Relaxed crystal structures

Lu4Ir7Ge6 (Im-3m), relaxed in r2SCAN:
{"group": "Im-3m", "cell": {"a": 8.273}, "sites": [["Lu", "8c", 0.25, 0.25, 0.25], ["Ir", "2a", 0, 0, 0], ["Ir", "12d", 0.25, 0, 0.5], ["Ge", "12e", 0.3166, 0, 0]]}
